Relaxed structures from a DFT study of one HCl molecule in borophosphosilicate glass with three B and two P to 14 Si (modelled as Si28B6P4O75)

They can include metastable forms, forms that only their symmetry keeps from distorting, and reference structures, such as a clean host or a free molecule. Many lattices were held, and may come from another functional. Learned potentials proposed many of the starting structures, and made any amorphous part.

A cell of the film with one added HCl (6 B, 1 Cl, 1 H, 75 O, 4 P and 28 Si atoms), relaxed in r2SCAN+rVV10:
115
Lattice="11.4951 -0.2187 0.25 -0.2227 11.9696 -0.2084 0.2532 -0.2089 11.893" pbc="T T T"
B 1.709 1.566 0.201
O 4.818 7.077 0.278
O 1.971 2.895 0.393
O 6.575 5.214 0.641
O 3.957 4.619 0.673
H 11.143 6.891 0.739
O 11.299 10.154 0.886
O 5.236 9.588 0.957
O 4.516 1.401 1.146
O 8.656 3.577 1.114
Si 5.092 5.704 1.081
O 1.07 0.825 1.16
Si 2.75 3.833 1.445
Cl 10.22 6.321 1.493
Si 0.649 11.355 1.637
O 2.063 10.71 2.072
O 1.773 4.875 2.161
O 6.378 11.603 2.273
B 4.445 2.056 2.367
Si 5.699 10.149 2.392
O 7.959 1.698 2.532
O 3.453 2.934 2.609
P 8.555 3.145 2.594
O 5.032 5.952 2.666
O 10.073 2.827 2.91
O 6.793 9.18 3.11
O 11.223 11.214 3.201
Si 6.736 0.98 3.321
O 5.4 1.866 3.307
O 4.395 10.363 3.295
O 7.849 4.04 3.495
O 8.667 10.582 3.546
Si 2.832 10.662 3.508
Si 1.503 5.459 3.633
O 1.938 7.016 3.641
B 8.012 9.375 3.715
O 0.615 2.407 3.965
O 11.431 5.167 4.199
Si 5.172 6.342 4.224
Si 9.965 11.323 4.171
P 10.669 2.297 4.301
O 2.839 0.147 4.403
O 2.275 9.461 4.434
O 4.312 7.698 4.509
O 8.573 8.403 4.49
O 9.88 0.966 4.577
O 6.69 6.597 4.618
Si 2.719 7.936 4.71
O 2.297 4.686 4.812
O 7.108 0.795 4.899
O 4.614 5.155 5.164
O 9.153 5.875 5.16
O 10.054 3.294 5.345
Si 8.074 7.051 5.253
Si 10.403 4.925 5.394
B 3.45 4.558 5.538
O 10.252 10.686 5.624
B 2.797 0.434 5.743
O 2.212 1.559 6.234
O 2.319 7.494 6.209
P 6.307 0.834 6.251
O 5.09 1.625 6.254
O 5.841 11.274 6.298
O 3.006 11.416 6.392
O 3.423 3.879 6.718
O 11.045 5.243 6.831
O 7.903 7.412 6.821
O 8.04 10.182 7.096
Si 9.569 10.733 7.085
O 7.375 1.274 7.298
Si 2.402 2.765 7.288
Si 6.469 10.341 7.474
O 0.951 3.444 7.569
O 5.582 9.012 7.606
O 9.79 0.33 7.741
B 2.592 11.396 7.681
Si 2.155 7.371 7.804
Si 0.357 4.908 7.872
O 1.274 11.127 7.931
O 10.43 9.806 8.083
O 1.548 5.941 8.219
Si 8.671 1.351 8.3
Si 7.76 6.855 8.319
O 1.106 8.512 8.261
O 9.133 2.874 8.363
O 8.405 5.389 8.379
O 3.594 7.548 8.518
Si 0.399 9.921 8.496
O 2.92 2.238 8.73
O 3.433 11.701 8.709
O 6.187 6.779 8.75
Si 5.106 7.995 8.796
O 6.331 11.092 8.882
Si 9.202 4.259 9.201
O 10.769 4.634 9.338
O 8.533 7.887 9.32
O 8.302 0.863 9.803
Si 3.41 1.106 9.755
O 0.22 10.128 10.108
Si 7.277 11.517 10.108
O 5.211 8.686 10.271
O 4.802 1.544 10.43
O 8.271 10.299 10.465
O 8.473 4.12 10.621
Si 8.521 8.714 10.707
O 2.312 0.773 10.91
O 0.812 8.007 11.418
O 9.941 8.612 11.485
O 6.577 -0.054 11.567
P 11.455 8.975 11.578
Si 5.71 1.305 11.732
O 7.387 8.084 11.658
Si 5.768 8.246 11.737
O 6.731 2.528 11.861
Si 7.707 3.788 11.975

A cell of the film with one added HCl (6 B, 1 Cl, 1 H, 75 O, 4 P and 28 Si atoms), relaxed in r2SCAN+rVV10:
115
Lattice="11.4951 -0.2187 0.25 -0.2227 11.9696 -0.2084 0.2532 -0.2089 11.893" pbc="T T T"
H -0.101 6.967 0.07
B 1.67 1.617 0.167
O 1.936 2.946 0.347
O 4.737 7.161 0.288
O 6.498 5.298 0.561
O 3.894 4.689 0.663
Cl 10.61 5.791 0.793
O 11.228 10.222 0.862
O 5.199 9.663 0.956
O 1.018 0.888 1.128
O 4.497 1.423 1.146
Si 5.03 5.775 1.06
O 8.532 3.691 1.18
Si 2.695 3.88 1.419
Si 0.579 11.425 1.609
O 1.981 10.762 2.057
O 1.729 4.906 2.166
O 6.33 11.645 2.321
B 4.374 2.072 2.365
Si 5.634 10.2 2.409
O 7.825 1.782 2.553
O 3.389 2.963 2.572
P 8.425 3.224 2.646
O 5.03 6.005 2.648
O 9.946 2.9 2.936
O 6.712 9.219 3.137
O 11.132 11.299 3.156
O 4.312 10.417 3.284
Si 6.641 1.026 3.367
O 5.271 1.857 3.358
O 8.595 10.618 3.549
Si 2.747 10.706 3.493
O 7.723 4.094 3.574
Si 1.428 5.486 3.629
O 1.87 7.041 3.653
B 7.937 9.415 3.732
O 0.52 2.448 3.928
Si 9.892 11.381 4.148
O 11.343 5.213 4.159
Si 5.114 6.391 4.211
P 10.577 2.349 4.299
O 2.738 0.187 4.393
O 2.196 9.495 4.41
O 4.25 7.75 4.473
O 8.504 8.443 4.502
O 9.786 1.018 4.574
O 6.615 6.642 4.671
Si 2.659 7.978 4.698
O 2.192 4.708 4.828
O 7.034 0.861 4.942
O 4.514 5.202 5.117
O 9.096 5.924 5.175
Si 8.012 7.095 5.28
O 9.998 3.343 5.367
Si 10.352 4.975 5.389
B 3.367 4.599 5.525
O 10.22 10.741 5.588
B 2.709 0.476 5.731
O 2.151 1.614 6.222
O 2.288 7.557 6.211
P 6.257 0.901 6.31
O 5.049 1.704 6.339
O 5.776 11.344 6.357
O 2.928 11.461 6.377
O 3.376 3.928 6.709
O 11.035 5.294 6.807
O 7.87 7.458 6.849
O 8.002 10.233 7.047
Si 9.535 10.774 7.048
O 7.349 1.319 7.342
Si 2.367 2.807 7.289
Si 6.447 10.387 7.488
O 0.923 3.492 7.59
O 5.558 9.059 7.612
O 9.768 0.363 7.727
B 2.538 11.436 7.673
Si 2.125 7.43 7.806
Si 0.331 4.963 7.863
O 1.219 11.19 7.949
O 10.393 9.821 8.021
O 1.517 5.999 8.212
Si 8.665 1.387 8.316
Si 7.725 6.893 8.344
O 1.085 8.575 8.272
O 9.126 2.91 8.376
O 8.359 5.422 8.403
O 3.564 7.601 8.519
Si 0.34 9.969 8.481
O 2.908 2.262 8.716
O 3.404 11.72 8.687
O 6.15 6.827 8.771
Si 5.075 8.049 8.804
O 6.368 11.1 8.919
Si 9.18 4.297 9.213
O 10.739 4.7 9.321
O 8.499 7.925 9.347
Si 3.393 1.124 9.739
O 8.331 0.887 9.825
O 0.076 10.184 10.08
Si 7.308 11.545 10.144
O 5.18 8.75 10.273
O 4.789 1.535 10.421
O 8.297 10.327 10.527
O 8.461 4.131 10.634
Si 8.5 8.731 10.746
O 2.288 0.803 10.891
O 0.864 8.134 11.375
O 9.921 8.561 11.527
O 6.599 -0.005 11.591
P 11.412 9.029 11.565
Si 5.692 1.331 11.733
O 7.338 8.123 11.679
Si 5.72 8.312 11.743
O 6.672 2.587 11.852
Si 7.641 3.852 11.966

A cell of the film with one added HCl (6 B, 1 Cl, 1 H, 75 O, 4 P and 28 Si atoms), relaxed in r2SCAN+rVV10:
115
Lattice="11.4951 -0.2187 0.25 -0.2227 11.9696 -0.2084 0.2532 -0.2089 11.893" pbc="T T T"
B 1.731 1.468 0.153
O 4.708 7.121 0.339
O 1.93 2.811 0.356
O 6.448 5.225 0.412
O 3.866 4.62 0.64
O -0.044 10.122 0.639
Cl 9.552 0.308 0.818
Si 5.02 5.693 1.021
O 5.258 9.617 0.966
O 1.104 0.686 1.082
O 4.559 1.361 1.127
O 8.511 3.781 1.244
H 8.445 -0.075 1.36
Si 2.684 3.783 1.395
Si 0.692 11.224 1.584
O 1.694 4.803 2.129
O 2.133 10.66 2.055
O 6.468 11.585 2.313
B 4.361 1.96 2.359
Si 5.724 10.141 2.414
O 3.405 2.884 2.547
O 7.676 1.875 2.572
O 5.138 5.843 2.617
P 8.392 3.258 2.691
O 9.897 2.837 2.929
O 6.785 9.13 3.12
O 11.257 11.118 3.147
O 4.437 10.407 3.329
Si 6.615 0.967 3.39
O 5.166 1.643 3.406
O 8.7 10.475 3.5
Si 2.849 10.62 3.51
Si 1.436 5.382 3.606
O 1.887 6.934 3.639
O 7.765 4.137 3.66
B 8.013 9.299 3.721
O 0.534 2.376 3.818
O 11.349 5.118 4.142
Si 9.99 11.251 4.101
P 10.594 2.249 4.24
Si 5.173 6.257 4.176
O 2.77 0.08 4.422
O 4.3 7.617 4.386
O 2.301 9.384 4.391
O 9.844 0.89 4.483
O 8.547 8.33 4.518
O 6.649 6.545 4.699
Si 2.721 7.855 4.667
O 2.217 4.594 4.783
O 7.055 0.804 4.945
O 4.546 5.073 5.068
O 9.136 5.825 5.228
Si 8.046 6.992 5.312
O 10.043 3.216 5.354
Si 10.383 4.856 5.393
B 3.392 4.485 5.482
O 10.268 10.644 5.567
B 2.714 0.351 5.76
O 2.389 7.427 6.187
P 6.285 0.801 6.322
O 2.17 1.498 6.253
O 5.828 11.234 6.326
O 5.067 1.585 6.377
O 2.887 11.311 6.398
O 3.401 3.825 6.67
O 11.09 5.169 6.796
O 7.906 7.366 6.88
Si 9.588 10.684 7.029
O 8.051 10.146 7.056
O 7.386 1.223 7.339
Si 2.409 2.711 7.291
Si 6.488 10.29 7.478
O 0.971 3.396 7.613
O 5.609 8.956 7.614
O 9.819 0.281 7.684
B 2.568 11.343 7.716
Si 2.184 7.34 7.784
Si 0.382 4.872 7.866
O 10.452 9.746 8.006
O 1.27 11.127 8.092
O 1.562 5.916 8.197
O 1.152 8.508 8.196
Si 8.711 1.278 8.303
O 9.174 2.798 8.387
O 8.367 5.284 8.384
Si 7.769 6.774 8.368
O 3.612 7.509 8.522
Si 0.378 9.867 8.511
O 2.98 2.205 8.72
O 3.502 11.668 8.653
O 6.197 6.742 8.809
Si 5.117 7.962 8.817
O 6.365 11.032 8.891
Si 9.225 4.195 9.203
O 10.778 4.62 9.314
O 8.592 7.737 9.398
Si 3.481 1.058 9.722
O 8.379 0.749 9.798
O 0.061 9.985 10.105
Si 7.332 11.422 10.114
O 5.203 8.674 10.285
O 4.875 1.485 10.404
O 8.26 10.151 10.453
O 8.556 4.054 10.653
Si 8.529 8.586 10.774
O 2.391 0.7 10.872
O 0.792 7.804 11.232
O 6.637 -0.112 11.574
O 9.903 8.466 11.636
P 11.452 8.768 11.562
Si 5.763 1.248 11.719
O 7.342 7.994 11.692
Si 5.733 8.241 11.761
O 6.782 2.472 11.851
Si 7.667 3.794 11.944

A cell of the film with one added HCl (6 B, 1 Cl, 1 H, 75 O, 4 P and 28 Si atoms), relaxed in r2SCAN+rVV10:
115
Lattice="11.787 -0.1262 0.1582 -0.1263 11.8653 0.0899 0.1592 0.0905 11.5547" pbc="T T T"
Si 10.951 9.612 0.237
Si 3.932 11.673 0.226
O 9.72 10.616 0.49
O 4.906 1.093 0.616
Si 5.081 2.675 0.606
O 8.357 0.888 0.795
O 1.595 3.572 0.969
O 8.387 3.228 1.22
Si 5.629 7.261 1.324
O 3.798 10.659 1.47
B 8.608 1.92 1.642
O 4.595 8.44 1.622
O 11.279 8.811 1.585
O 4.983 5.83 1.793
O 0.056 0.192 1.854
O 7.047 7.558 2.004
O 5.386 3.388 2.059
B 4.139 9.582 2.217
O 2.961 1.947 2.39
P 2.236 3.205 2.352
O 3.18 4.462 2.67
P 4.772 4.645 2.786
B 8.115 7.327 2.807
O 8.985 1.738 2.918
B 11.533 8.801 2.9
O 8.561 6.063 3.011
O 0.108 7.756 3.314
O 1.081 3.352 3.365
O 8.751 8.391 3.419
P 11.703 11.484 3.487
O 3.976 9.633 3.584
O 8.36 11.018 3.553
O 10.477 4.377 3.677
O 11.469 9.938 3.711
O 1.35 0.02 4.034
Si 9.118 0.544 3.993
O 5.245 4.853 4.137
O 6.465 9.257 4.168
Si 8.035 9.589 4.241
O 10.709 0.274 4.293
Si 0.077 4.23 4.303
Si 9.349 5.402 4.257
O 0.78 5.642 4.705
Si 5.02 9.534 4.814
Si 11.743 6.929 4.92
O 10.183 6.509 5.127
O 8.287 4.657 5.198
O 8.391 1.039 5.316
Si 1.781 0.079 5.613
O 5.113 10.902 5.643
O 3.262 0.708 5.73
O 11.496 3.23 5.765
O 8.51 9.699 5.786
O 0.448 8.057 5.898
O 4.652 8.371 5.862
O 5.851 1.471 6.123
Si 4.716 0.34 6.337
O 0.736 1.045 6.346
O 1.572 10.45 6.298
Si 7.423 1.435 6.542
Si 7.808 4.435 6.722
Si 0.421 2.556 6.809
O 6.304 4.986 6.927
Si 1.198 9.02 6.954
B 8.493 9.06 6.998
O 7.863 2.872 7.087
O 1.81 3.304 7.142
O 8.486 7.702 7.07
Si 4.149 8.193 7.391
O 2.547 8.272 7.4
O 7.624 0.316 7.683
O 8.814 5.207 7.722
O 4.58 0.048 7.923
O 4.625 6.768 7.92
O 4.04 4.213 8.103
Si 5.234 5.294 8.08
O 0.22 9.199 8.228
O 8.492 9.77 8.161
O 11.271 2.347 8.286
Si 8.978 6.707 8.267
Si 2.455 4.083 8.378
O 4.747 9.333 8.389
O 10.105 11.816 8.386
O 1.767 5.553 8.564
Si 8.571 11.32 8.606
O 10.516 6.949 8.655
Si 4.191 10.701 9.055
O 0.888 0.568 9.21
Si 11.165 0.977 9.153
O 2.586 10.561 9.28
O 5.986 5.255 9.519
Si 11.497 7.949 9.453
O 8.031 6.947 9.567
O 2.183 3.285 9.785
B 1.693 6.179 9.788
O 1.003 7.335 9.931
O 8.804 3.398 10.211
Si 1.629 11.46 10.243
O 8.217 11.476 10.179
Si 6.909 6.203 10.429
H 10.114 4.032 10.497
O 4.838 11.043 10.507
O 10.477 1.099 10.613
O 10.663 8.653 10.64
O 2.395 5.647 10.868
Cl 11.135 4.733 11.097
O 0.669 10.518 11.102
O 2.761 0.387 11.158
Si 2.576 4.056 11.155
Si 9.338 0.13 11.259
O 6.597 2.955 11.266
O 6.028 7.243 11.284
P 7.948 3.694 11.374
O 4.11 3.659 11.466
O 7.618 5.206 11.55

A cell of the film with one added HCl (6 B, 1 Cl, 1 H, 75 O, 4 P and 28 Si atoms), relaxed in r2SCAN+rVV10:
115
Lattice="11.787 -0.1262 0.1582 -0.1263 11.8653 0.0899 0.1592 0.0905 11.5547" pbc="T T T"
Si 10.945 9.632 0.247
Si 3.938 11.694 0.235
O 9.704 10.624 0.489
O 4.917 1.115 0.61
Si 5.146 2.692 0.579
Cl 10.885 5.55 0.664
O 8.339 0.885 0.796
O 1.614 3.48 0.92
O 8.512 3.236 1.154
H 10.198 4.635 1.251
Si 5.636 7.267 1.328
O 3.819 10.684 1.483
B 8.633 1.928 1.614
O 4.609 8.459 1.604
O 11.284 8.836 1.594
O 4.989 5.851 1.835
O 0.037 0.194 1.867
O 5.398 3.403 2.043
O 7.057 7.58 1.996
B 4.164 9.597 2.216
P 2.23 3.178 2.335
O 2.951 1.924 2.449
O 3.163 4.454 2.602
P 4.753 4.634 2.783
B 8.117 7.34 2.804
O 8.982 1.753 2.902
B 11.512 8.814 2.912
O 8.535 6.068 3.029
O 1.044 3.369 3.307
O 0.095 7.771 3.325
O 8.77 8.399 3.408
P 11.676 11.488 3.501
O 4.019 9.637 3.585
O 8.345 11.026 3.555
O 10.441 4.366 3.684
O 11.42 9.946 3.729
Si 9.097 0.561 3.984
O 1.2 11.87 4.137
O 5.175 4.803 4.156
O 6.496 9.223 4.222
Si 8.061 9.591 4.25
O 10.687 0.294 4.301
Si 0.061 4.224 4.283
Si 9.323 5.403 4.273
O 0.762 5.635 4.685
Si 5.041 9.528 4.832
Si 11.731 6.923 4.918
O 10.172 6.502 5.131
O 8.258 4.653 5.2
O 8.36 1.067 5.297
Si 1.768 0.058 5.621
O 3.254 0.673 5.724
O 11.503 3.212 5.742
O 5.138 10.899 5.656
O 8.576 9.708 5.782
O 0.444 8.03 5.913
O 4.633 8.376 5.877
O 5.83 1.479 6.125
Si 4.712 0.333 6.339
O 1.547 10.431 6.311
O 0.737 1.037 6.359
Si 7.403 1.444 6.537
Si 7.79 4.437 6.729
Si 0.423 2.553 6.8
O 6.291 5.001 6.93
Si 1.187 8.998 6.967
B 8.546 9.073 6.998
O 7.839 2.875 7.095
O 1.813 3.31 7.12
O 8.552 7.718 7.074
Si 4.14 8.197 7.408
O 2.538 8.261 7.424
O 7.618 0.312 7.663
O 8.807 5.214 7.706
O 4.57 0.054 7.926
O 4.623 6.778 7.945
O 4.031 4.226 8.101
Si 5.23 5.301 8.092
O 0.209 9.162 8.243
O 8.519 9.786 8.158
O 10.228 -0.013 8.295
O 11.286 2.369 8.285
Si 8.978 6.701 8.277
Si 2.449 4.078 8.365
O 4.732 9.342 8.402
O 1.739 5.538 8.578
Si 8.574 11.34 8.597
O 10.509 6.898 8.723
Si 4.181 10.713 9.064
O 0.882 0.594 9.227
Si 11.159 1.009 9.163
O 2.574 10.579 9.291
O 5.98 5.239 9.528
O 7.995 6.961 9.542
Si 11.484 7.931 9.482
O 2.185 3.268 9.769
B 1.689 6.157 9.806
O 0.969 7.29 9.981
O 8.863 3.433 10.129
O 8.211 11.491 10.168
Si 1.623 11.483 10.257
Si 6.914 6.188 10.432
O 4.833 11.058 10.513
O 10.474 1.108 10.626
O 10.663 8.662 10.657
O 2.381 5.607 10.879
Si 2.616 4.017 11.139
O 0.661 10.539 11.109
O 2.762 0.403 11.174
Si 9.326 0.139 11.254
O 6.674 2.948 11.277
P 8.042 3.699 11.293
O 6.023 7.217 11.291
O 4.158 3.658 11.431
O 7.656 5.203 11.532

A cell of the film with one added HCl (6 B, 1 Cl, 1 H, 75 O, 4 P and 28 Si atoms), relaxed in r2SCAN+rVV10:
115
Lattice="11.787 -0.1262 0.1582 -0.1263 11.8653 0.0899 0.1592 0.0905 11.5547" pbc="T T T"
Si 3.922 11.73 0.179
Si 10.904 9.61 0.252
O 4.833 1.235 0.417
Si 5.179 2.788 0.418
O 9.694 10.633 0.516
O 8.362 0.932 0.79
O 1.694 3.31 0.936
O 8.425 3.269 1.235
Si 5.657 7.356 1.327
O 3.829 10.794 1.488
B 8.616 1.956 1.648
O 4.683 8.592 1.601
O 11.223 8.786 1.59
O 0.062 0.185 1.871
O 5.415 3.514 1.881
O 4.951 5.974 1.86
O 7.093 7.6 1.989
B 4.2 9.713 2.223
P 2.292 3.167 2.378
O 3.179 4.481 2.536
O 3.055 1.945 2.61
P 4.777 4.684 2.71
B 8.136 7.344 2.818
O 9.013 1.748 2.919
B 11.485 8.786 2.905
O 8.56 6.071 3.018
H 4.617 1.243 3.056
Cl 5.822 0.734 3.191
O 1.091 3.379 3.316
O 0.078 7.745 3.321
O 8.774 8.391 3.454
P 11.684 11.466 3.5
O 4.031 9.73 3.59
O 8.376 11.015 3.562
O 10.475 4.371 3.668
O 11.416 9.924 3.712
Si 9.112 0.556 3.998
O 5.211 4.75 4.088
O 1.215 11.826 4.135
O 6.492 9.236 4.236
O 10.706 0.278 4.308
Si 0.081 4.222 4.285
Si 9.337 5.384 4.259
Si 8.059 9.597 4.271
O 0.776 5.633 4.701
Si 5.038 9.547 4.845
Si 11.725 6.914 4.927
O 10.173 6.477 5.144
O 8.268 4.63 5.184
O 8.373 1.035 5.323
Si 1.792 0.033 5.615
O 3.284 0.641 5.688
O 11.518 3.194 5.73
O 4.581 8.349 5.826
O 8.558 9.727 5.808
O 5.152 10.833 5.794
O 0.427 8.04 5.909
O 5.826 1.47 6.208
O 0.773 1.029 6.344
O 1.565 10.418 6.333
Si 4.714 0.313 6.38
Si 7.411 1.423 6.558
Si 7.787 4.415 6.712
Si 0.44 2.538 6.79
O 6.276 4.949 6.918
Si 1.183 8.985 6.977
B 8.511 9.072 7.011
O 7.868 2.859 7.097
O 1.818 3.316 7.116
O 8.495 7.714 7.06
O 2.521 8.222 7.427
Si 4.126 8.178 7.372
O 7.61 0.298 7.693
O 8.776 5.215 7.699
O 4.633 6.765 7.9
O 4.488 0.058 7.963
O 4.027 4.226 8.132
Si 5.234 5.293 8.086
O 8.493 9.762 8.185
O 10.215 -0.042 8.284
O 11.3 2.334 8.271
Si 8.944 6.703 8.26
O 0.205 9.153 8.255
Si 2.444 4.067 8.376
O 4.721 9.327 8.365
O 1.729 5.52 8.616
Si 8.564 11.318 8.619
O 10.478 6.909 8.686
Si 11.161 0.971 9.143
Si 4.152 10.674 9.061
O 0.871 0.518 9.189
O 2.555 10.489 9.314
O 5.988 5.277 9.522
Si 11.437 7.929 9.479
O 7.999 6.978 9.55
O 2.17 3.228 9.763
B 1.592 6.112 9.851
O 0.876 7.247 10.009
Si 1.596 11.419 10.244
O 8.216 11.488 10.19
O 9.022 3.573 10.251
Si 6.905 6.226 10.442
O 4.817 11.027 10.503
O 10.489 1.09 10.609
O 10.602 8.662 10.645
O 2.188 5.537 10.964
O 2.721 0.376 11.139
Si 2.59 3.972 11.136
O 0.634 10.495 11.12
O 6.734 2.997 11.159
Si 9.333 0.152 11.269
O 4.178 3.782 11.321
P 8.091 3.772 11.345
O 6.018 7.272 11.288
O 7.63 5.259 11.573

A cell of the film with one added HCl (6 B, 1 Cl, 1 H, 75 O, 4 P and 28 Si atoms), relaxed in r2SCAN+rVV10:
115
Lattice="11.787 -0.1262 0.1582 -0.1263 11.8653 0.0899 0.1592 0.0905 11.5547" pbc="T T T"
Si 11.033 9.621 0.231
Si 3.948 11.632 0.225
O 9.845 10.666 0.464
O 4.966 1.023 0.614
Si 5.159 2.61 0.592
O 8.482 0.947 0.753
O 1.592 3.414 0.91
Cl 6.87 10.113 1
O 8.479 3.263 1.248
Si 5.518 7.174 1.371
O 3.716 10.562 1.4
B 8.708 1.951 1.633
O 11.357 8.816 1.576
O 4.841 5.706 1.672
O 4.416 8.301 1.66
O 0.146 0.156 1.867
O 5.362 3.305 2.072
O 6.836 7.354 2.249
B 4.098 9.523 2.195
P 2.207 3.059 2.316
O 2.927 1.801 2.375
O 3.127 4.32 2.656
P 4.71 4.573 2.739
O 9.067 1.716 2.909
B 8.034 7.231 2.86
B 11.59 8.784 2.893
O 8.592 6.003 3.003
O 1.03 3.231 3.303
O 0.163 7.731 3.293
P -0.021 11.576 3.342
O 8.71 8.331 3.362
O 8.469 10.966 3.541
O 4.053 9.679 3.561
O 10.482 4.32 3.656
O 11.501 9.906 3.721
Si 9.185 0.514 3.973
O 5.189 4.877 4.071
O 1.285 11.82 4.148
O 6.529 9.279 4.237
Si 8.105 9.551 4.24
O 10.777 0.262 4.295
Si 0.093 4.168 4.254
Si 9.378 5.36 4.252
O 0.821 5.576 4.622
Si 0.012 6.999 4.725
Si 5.062 9.538 4.812
O 10.238 6.466 5.099
O 8.315 4.645 5.216
O 8.414 0.994 5.278
Si 1.816 0.03 5.64
O 11.529 3.203 5.741
O 5.131 10.879 5.681
O 3.289 0.673 5.774
O 4.654 8.354 5.827
O 8.65 9.633 5.765
O 0.527 7.973 5.881
O 5.889 1.456 6.119
O 0.775 1.027 6.337
O 1.582 10.402 6.331
Si 4.757 0.329 6.358
Si 7.468 1.401 6.515
Si 7.85 4.394 6.74
Si 0.482 2.548 6.775
O 6.338 4.917 6.962
Si 1.238 8.948 6.956
B 8.611 9.029 6.996
O 7.933 2.825 7.07
O 1.875 3.306 7.084
O 8.588 7.675 7.101
O 2.595 8.228 7.423
Si 4.197 8.165 7.367
O 7.671 0.268 7.644
O 8.834 5.176 7.745
O 4.689 6.747 7.893
O 4.649 0.048 7.95
O 4.073 4.2 8.131
Si 5.276 5.271 8.108
O 8.606 9.766 8.144
O 10.302 -0.011 8.231
O 0.253 9.085 8.23
O 11.367 2.372 8.273
Si 8.997 6.664 8.313
Si 2.487 4.05 8.358
O 4.81 9.312 8.356
O 1.783 5.511 8.585
Si 8.661 11.326 8.564
O 10.527 6.848 8.767
Si 4.246 10.669 9.033
O 0.953 0.53 9.148
Si 11.243 0.991 9.111
O 2.645 10.522 9.247
Si 11.519 7.885 9.494
O 5.981 5.26 9.568
O 8.013 6.944 9.577
O 2.192 3.217 9.742
B 1.709 6.101 9.826
O 0.978 7.223 10.017
O 8.325 11.51 10.137
O 8.903 3.461 10.226
Si 1.69 11.439 10.195
Si 6.921 6.196 10.481
O 4.883 10.985 10.506
O 10.585 1.114 10.575
O 10.71 8.65 10.656
O 2.375 5.525 10.901
O 2.824 0.394 11.088
Si 2.618 3.931 11.133
O 0.762 10.487 11.073
Si 9.44 0.164 11.23
O 6.69 2.94 11.314
O 4.148 3.538 11.432
P 8.053 3.712 11.376
O 6.058 7.246 11.35
H 6.452 10.329 11.402
O 7.645 5.213 11.591

A cell of the film with one added HCl (6 B, 1 Cl, 1 H, 75 O, 4 P and 28 Si atoms), relaxed in r2SCAN+rVV10:
115
Lattice="11.787 -0.1262 0.1582 -0.1263 11.8653 0.0899 0.1592 0.0905 11.5547" pbc="T T T"
Si 3.902 11.743 0.198
Si 5.112 2.744 0.536
O 9.671 10.657 0.487
O 4.878 1.167 0.568
Cl 10.743 5.53 0.567
O 8.322 0.932 0.805
O 1.577 3.53 0.911
H 11.224 6.627 1.039
O 8.39 3.278 1.223
Si 5.595 7.318 1.311
O 3.783 10.736 1.449
B 8.57 1.972 1.646
O 4.573 8.514 1.596
O 11.227 8.811 1.55
O 4.927 5.903 1.796
O 11.776 0.092 2
O 5.358 3.454 2.003
O 7.014 7.612 1.992
B 4.127 9.657 2.194
P 2.195 3.217 2.323
O 2.915 1.962 2.429
O 3.127 4.493 2.593
P 4.719 4.684 2.748
B 8.065 7.365 2.811
O 8.917 1.775 2.933
B 11.453 8.82 2.879
O 8.473 6.095 3.045
O 1.014 3.404 3.299
O 0.013 7.766 3.286
O 8.726 8.427 3.409
P 11.632 11.505 3.473
O 3.975 9.708 3.561
O 8.285 11.048 3.569
O 10.404 4.396 3.681
O 11.384 9.955 3.681
Si 9.051 0.577 4
O 5.16 4.861 4.115
O 1.157 11.881 4.107
O 6.444 9.232 4.212
O 10.646 0.293 4.285
Si 0.022 4.252 4.272
Si 9.277 5.416 4.269
Si 8.007 9.609 4.256
O 0.72 5.666 4.677
Si 4.991 9.568 4.809
Si 11.675 6.945 4.904
O 10.121 6.523 5.133
O 8.226 4.655 5.205
O 8.347 1.069 5.337
Si 1.741 0.088 5.586
O 5.117 10.934 5.637
O 3.226 0.708 5.67
O 11.473 3.236 5.73
O 4.552 8.418 5.844
O 8.511 9.723 5.791
O 0.403 8.084 5.862
O 5.798 1.511 6.114
Si 4.674 0.368 6.309
O 0.713 1.063 6.333
O 1.536 10.463 6.285
Si 7.366 1.464 6.552
Si 7.755 4.453 6.734
Si 0.394 2.575 6.785
O 6.253 5.015 6.927
Si 1.147 9.035 6.933
B 8.485 9.093 7.011
O 7.803 2.894 7.114
O 1.78 3.336 7.113
O 8.499 7.737 7.088
Si 4.085 8.227 7.38
O 2.481 8.279 7.409
O 7.547 0.336 7.688
O 8.769 5.234 7.71
O 4.5 0.085 7.893
O 4.584 6.81 7.906
O 3.991 4.265 8.109
Si 5.193 5.338 8.084
O 0.155 9.208 8.199
O 8.454 9.81 8.168
O 10.166 0.013 8.284
O 11.249 2.385 8.264
Si 8.949 6.719 8.281
Si 2.406 4.113 8.357
O 4.683 9.374 8.37
O 1.695 5.574 8.561
Si 8.515 11.363 8.609
O 10.489 6.924 8.697
Si 4.132 10.744 9.035
Si 11.112 1.028 9.144
O 0.831 0.598 9.201
O 2.53 10.595 9.28
Si 11.455 7.973 9.445
O 5.943 5.303 9.52
O 7.995 6.978 9.568
O 2.13 3.31 9.761
B 1.652 6.207 9.782
O 0.962 7.363 9.937
O 8.891 3.541 10.222
Si 1.583 11.508 10.239
O 8.17 11.522 10.184
Si 6.877 6.236 10.439
O 4.793 11.101 10.477
O 10.438 1.135 10.611
O 10.63 8.707 10.619
O 2.329 5.655 10.864
O 2.722 0.446 11.14
Si 2.571 4.064 11.125
O 0.633 10.568 11.116
O 6.642 2.996 11.233
Si 9.292 0.18 11.26
P 8.003 3.765 11.347
O 5.99 7.291 11.273
O 4.117 3.71 11.399
O 7.567 5.257 11.575
Si 11.064 9.756 11.775
